Relaxed point defects in InGa3Sb4 (Pmn21)

Each is one defect in a periodic cell, named by the atoms that it adds and removes. Nearby atoms may have rearranged, and its site needn't be the most stable one. Unless it was free, the lattice is the bulk crystal's, which may come from another functional.

Sb in place of one In atom (Ga36In11Sb49, charge +2), relaxed in r2SCAN+rVV10:
96
Lattice="8.741 7.5743 -7.2172 -8.741 7.5743 -7.2172 0 15.1485 7.2172" pbc="T T T"
Sb -0.004 13.927 -11.591
Ga -2.175 12.603 -10.828
Ga 2.167 12.601 -10.825
Ga -0.004 16.446 -10.806
Sb 0.001 8.989 -8.171
Sb -2.282 12.572 -8.173
Sb 2.287 12.571 -8.172
Sb -0.001 16.539 -8.165
Sb -2.258 20.165 -8.176
Sb 2.261 20.164 -8.176
Sb 0 24.113 -8.177
Sb -4.37 8.823 -8
Sb 4.373 8.824 -7.999
Sb -4.348 16.389 -8.002
Sb 4.347 16.391 -8.004
Ga -6.574 10.081 -7.188
Ga -2.191 10.122 -7.205
Ga 2.192 10.12 -7.206
Ga 6.577 10.08 -7.185
Ga -4.336 13.897 -7.172
In 0.003 13.908 -7.197
Ga 4.341 13.9 -7.174
Ga -2.177 17.706 -7.211
Ga 2.176 17.705 -7.211
In 0.002 21.493 -7.175
In 0.002 29.036 -7.188
Sb -4.383 6.184 -4.556
Sb 4.374 6.185 -4.558
Sb -6.65 10.134 -4.551
Sb -2.104 10.158 -4.551
Sb 2.096 10.158 -4.552
Sb -2.1 17.738 -4.562
Sb 2.089 17.736 -4.562
Sb -4.371 21.332 -4.564
Sb 4.358 21.333 -4.563
Sb -2.1 25.299 -4.566
Sb 2.091 25.298 -4.568
Sb 6.641 10.134 -4.549
Sb -4.354 13.775 -4.539
Sb 4.346 13.775 -4.54
Sb -6.622 17.744 -4.541
Sb 6.614 17.745 -4.541
Sb -0.005 6.355 -4.41
Sb -0.004 13.941 -4.385
Sb -0.005 21.51 -4.366
Ga -2.167 5.048 -3.654
Ga 2.16 5.048 -3.656
In -4.364 8.816 -3.597
In 4.357 8.816 -3.595
Ga -0.002 8.864 -3.644
Ga -6.514 12.581 -3.614
Ga -2.158 12.614 -3.601
Ga 2.152 12.613 -3.603
Ga 6.508 12.582 -3.615
In -4.354 16.413 -3.564
In 4.347 16.413 -3.565
Ga -0.004 16.468 -3.605
Ga -6.567 20.213 -3.597
Ga -2.18 20.193 -3.601
Ga 2.169 20.191 -3.6
Ga 6.557 20.214 -3.598
In -4.362 23.968 -3.601
Ga -0.004 24.039 -3.605
In 4.356 23.969 -3.599
Sb 0.001 1.371 -0.962
Sb -2.319 4.989 -0.962
Sb 2.322 4.991 -0.964
Sb 0.002 9.021 -0.952
Sb -2.246 12.568 -0.953
Sb 2.248 12.571 -0.956
Sb 0 16.561 -0.953
Sb -6.467 20.152 -0.949
Sb -2.28 20.163 -0.948
Sb 2.283 20.163 -0.949
Sb 6.47 20.152 -0.948
Sb -4.358 16.373 -0.758
Sb 4.359 16.372 -0.76
Sb 0.003 6.335 0.021
Ga -2.251 10.121 0.042
Ga 2.254 10.125 0.043
Ga -4.363 13.841 0.002
Ga 4.365 13.84 0.001
In 0.001 13.935 0.028
Ga -6.541 17.691 -0.002
Ga -2.19 17.706 0.011
Ga 2.192 17.705 0.009
Ga 6.542 17.69 0
Ga -4.377 21.436 0.005
Ga 4.38 21.436 0.004
In 0.002 21.492 -0.021
Sb -2.107 17.722 2.668
Sb 2.1 17.722 2.665
Sb -0.005 13.937 2.839
Sb -0.003 6.361 2.897
Ga -0.004 8.953 3.604
Ga -0.002 16.461 3.608

Ga in place of one Sb atom (Ga37In12Sb47, charge -2), relaxed in r2SCAN+rVV10:
96
Lattice="8.741 7.5743 -7.2172 -8.741 7.5743 -7.2172 0 15.1485 7.2172" pbc="T T T"
Sb 0 13.942 -11.606
Ga -2.172 12.613 -10.834
Ga 2.172 12.612 -10.832
Ga 0.001 16.486 -10.847
Sb 0.002 8.968 -8.174
Sb -2.268 12.584 -8.18
Sb 2.279 12.583 -8.179
Sb 0.004 16.556 -8.181
Sb -2.272 20.145 -8.216
Sb 2.281 20.147 -8.215
Sb 0.001 24.112 -8.22
Sb -4.373 8.802 -7.993
Sb 4.38 8.802 -7.992
Sb -4.37 16.371 -7.993
Sb 4.378 16.368 -7.994
Ga -6.542 10.142 -7.205
Ga -2.193 10.125 -7.214
Ga 2.199 10.123 -7.219
Ga 6.551 10.141 -7.205
Ga -4.381 13.839 -7.214
Ga 4.393 13.835 -7.212
In 0.006 13.918 -7.21
Ga -2.196 17.711 -7.22
Ga 2.207 17.711 -7.224
In 0.004 21.472 -7.236
In 0.005 29.057 -7.208
Sb -4.365 6.176 -4.565
Sb 4.363 6.177 -4.565
Sb -2.103 10.146 -4.561
Sb 2.102 10.146 -4.566
Sb -6.636 10.202 -4.552
Sb 6.634 10.197 -4.552
Sb -4.401 13.729 -4.56
Sb 4.402 13.727 -4.56
Sb -6.686 17.702 -4.556
Sb -2.11 17.717 -4.564
Sb 2.104 17.715 -4.568
Sb 6.674 17.704 -4.557
Sb -4.372 21.33 -4.565
Sb 4.366 21.332 -4.566
Sb -2.1 25.298 -4.564
Sb 2.094 25.297 -4.563
Sb 0 6.35 -4.385
Sb 0.002 13.923 -4.389
Sb -0.002 21.496 -4.406
Ga -6.739 12.736 -3.676
Ga 6.741 12.73 -3.68
Ga -2.176 5.032 -3.583
Ga 2.175 5.029 -3.587
In -4.396 8.825 -3.599
In 4.393 8.824 -3.597
Ga 0 8.885 -3.599
Ga -2.191 12.621 -3.625
Ga 2.195 12.619 -3.625
In -4.396 16.379 -3.621
In 4.388 16.376 -3.621
Ga -0.002 16.455 -3.614
Ga -6.562 20.157 -3.622
Ga -2.174 20.18 -3.618
Ga 2.17 20.178 -3.617
Ga 6.556 20.159 -3.624
In -4.37 23.967 -3.59
Ga -0.002 24.019 -3.609
In 4.366 23.968 -3.59
Sb 0.004 1.4 -0.951
Sb 0.004 8.912 -0.957
Sb -2.272 12.567 -0.965
Sb 2.28 12.568 -0.965
Sb 0.002 16.536 -0.958
Sb -6.468 20.137 -0.96
Sb -2.267 20.147 -0.96
Sb 2.274 20.147 -0.959
Sb 6.477 20.137 -0.961
Sb -2.215 5.03 -0.944
Sb 2.23 5.03 -0.947
Sb -4.375 16.367 -0.79
Sb 4.381 16.364 -0.791
Ga -2.171 10.104 0.005
Ga 2.177 10.107 0.007
Ga -4.381 13.834 -0.005
Ga 4.391 13.831 -0.004
In 0.004 13.89 0.007
Ga -6.565 17.669 -0.002
Ga -2.197 17.683 0.001
Ga 2.205 17.682 -0.002
Ga 6.57 17.669 -0.003
Ga -4.372 21.419 -0.001
Ga 4.38 21.418 -0.001
In 0.004 21.48 0.02
In 0.009 6.339 0.283
Sb -2.1 17.723 2.655
Sb 2.096 17.722 2.651
Sb -0.002 13.916 2.832
Ga 0 6.355 2.879
Ga -0.01 8.678 3.536
Ga -0.001 16.446 3.612

In in place of one Sb atom (Ga36In13Sb47, charge -2), relaxed in r2SCAN+rVV10:
96
Lattice="8.741 7.5743 -7.2172 -8.741 7.5743 -7.2172 0 15.1485 7.2172" pbc="T T T"
Sb -0.003 13.946 -11.6
Ga -2.174 12.619 -10.826
Ga 2.165 12.616 -10.825
Ga -0.001 16.484 -10.839
Sb 0.001 8.968 -8.171
Sb -2.269 12.589 -8.174
Sb 2.277 12.589 -8.175
Sb -0.001 16.555 -8.174
Sb -2.291 20.129 -8.186
Sb 2.293 20.131 -8.182
Sb -0.002 24.136 -8.182
Sb -4.376 8.803 -7.989
Sb 4.379 8.805 -7.99
Sb -4.374 16.368 -7.984
Sb 4.372 16.367 -7.985
In 0 21.472 -7.255
Ga -6.546 10.137 -7.201
Ga -2.196 10.126 -7.217
Ga 2.2 10.127 -7.219
Ga 6.551 10.137 -7.202
Ga -4.385 13.836 -7.209
Ga 4.393 13.835 -7.207
In 0.005 13.919 -7.206
Ga -2.199 17.698 -7.198
Ga 2.197 17.698 -7.2
In 0.002 29.06 -7.201
Sb -4.367 6.155 -4.573
Sb 4.354 6.153 -4.575
Sb -2.112 10.148 -4.566
Sb 2.103 10.148 -4.568
Sb -4.371 13.721 -4.556
Sb 4.363 13.719 -4.554
Sb -6.675 17.741 -4.555
Sb 6.651 17.743 -4.557
Sb -4.371 21.352 -4.556
Sb 4.352 21.352 -4.557
Sb 2.088 25.306 -4.55
Sb 6.606 10.147 -4.548
Sb -6.615 10.156 -4.547
Sb -2.122 17.708 -4.545
Sb 2.103 17.707 -4.547
Sb -2.1 25.307 -4.549
Sb -0.006 6.349 -4.378
Sb -0.003 13.925 -4.387
Sb -0.008 21.491 -4.417
Ga -2.183 5.012 -3.607
Ga 2.172 5.011 -3.607
In -4.378 8.79 -3.591
In 4.367 8.786 -3.59
Ga -0.003 8.896 -3.615
Ga -2.176 12.62 -3.619
Ga 2.17 12.618 -3.617
Ga 6.632 12.649 -3.642
Ga -6.637 12.658 -3.635
In -4.414 16.37 -3.613
In 4.396 16.368 -3.612
Ga -0.009 16.452 -3.605
Ga -6.553 20.18 -3.616
Ga -2.18 20.181 -3.619
Ga 2.164 20.178 -3.615
Ga 6.534 20.182 -3.615
In -4.371 23.981 -3.582
Ga -0.005 24.014 -3.608
In 4.361 23.983 -3.583
Sb -2.237 5.015 -0.971
Sb 2.248 5.013 -0.973
Sb -0.001 8.944 -0.981
Sb -2.276 12.574 -0.96
Sb 2.278 12.573 -0.958
Sb -0.001 16.532 -0.955
Sb -6.471 20.144 -0.956
Sb -2.267 20.148 -0.96
Sb 2.269 20.148 -0.958
Sb 6.474 20.144 -0.954
Sb 0.001 1.399 -0.95
Sb -4.384 16.369 -0.785
Sb 4.383 16.367 -0.784
Ga -2.18 10.111 0.004
Ga 2.176 10.111 0.008
Ga -4.381 13.841 0.007
Ga 4.384 13.838 0.008
In 0.002 13.89 0.017
Ga -6.56 17.684 0.016
Ga -2.2 17.681 -0.007
Ga 2.201 17.68 -0.007
Ga 6.559 17.683 0.017
Ga -4.372 21.42 -0.003
Ga 4.376 21.421 -0.004
In 0.001 21.481 0.026
In 0.007 6.343 0.144
Sb -2.099 17.708 2.642
Sb 2.089 17.708 2.642
Sb -0.009 13.912 2.84
In -0.004 6.357 2.873
Ga -0.015 8.81 3.586
Ga -0.004 16.44 3.612
